Relaxed crystal structures

Zr5Bi3P (P63/mcm), relaxed in r2SCAN:
{"group": "P6_3/mcm", "cell": {"a": 8.658, "c": 6.17}, "sites": [["Zr", "4d", "1/3", "2/3", 0], ["Zr", "6g", 0.2432, 0, 0.25], ["Bi", "6g", 0.5995, 0, 0.25], ["P", "2b", 0, 0, 0]]}

Zr5Co3Ni (I4mm), relaxed in r2SCAN:
{"group": "I4mm", "cell": {"a": 3.202, "c": 30.263}, "sites": [["Zr", "2a", 0, 0, 0], ["Co", "2a", 0, 0, 0.5536], ["Zr", "2a", 0, 0, 0.1063], ["Ni", "2a", 0, 0, 0.6561], ["Zr", "2a", 0, 0, 0.2139], ["Co", "2a", 0, 0, 0.4468], ["Zr", "2a", 0, 0, 0.8938], ["Co", "2a", 0, 0, 0.3412], ["Zr", "2a", 0, 0, 0.7867]]}

Zr5Co3Cu (I4mm), relaxed in r2SCAN:
{"group": "I4mm", "cell": {"a": 3.209, "c": 30.523}, "sites": [["Zr", "2a", 0, 0, 0], ["Co", "2a", 0, 0, 0.5524], ["Zr", "2a", 0, 0, 0.1049], ["Cu", "2a", 0, 0, 0.6598], ["Zr", "2a", 0, 0, 0.2173], ["Co", "2a", 0, 0, 0.4477], ["Zr", "2a", 0, 0, 0.8951], ["Co", "2a", 0, 0, 0.3429], ["Zr", "2a", 0, 0, 0.7892]]}

Zr5Bi3Sb (P63/mcm), relaxed in r2SCAN:
{"group": "P6_3/mcm", "cell": {"a": 8.979, "c": 6.036}, "sites": [["Zr", "4d", "1/3", "2/3", 0], ["Zr", "6g", 0.2776, 0, 0.25], ["Bi", "6g", 0.6113, 0, 0.25], ["Sb", "2b", 0, 0, 0]]}

Zr5As3P (P63/mcm), relaxed in r2SCAN:
{"group": "P6_3/mcm", "cell": {"a": 8.159, "c": 5.778}, "sites": [["Zr", "4d", "1/3", "2/3", 0], ["Zr", "6g", 0.262, 0, 0.25], ["As", "6g", 0.6028, 0, 0.25], ["P", "2b", 0, 0, 0]]}
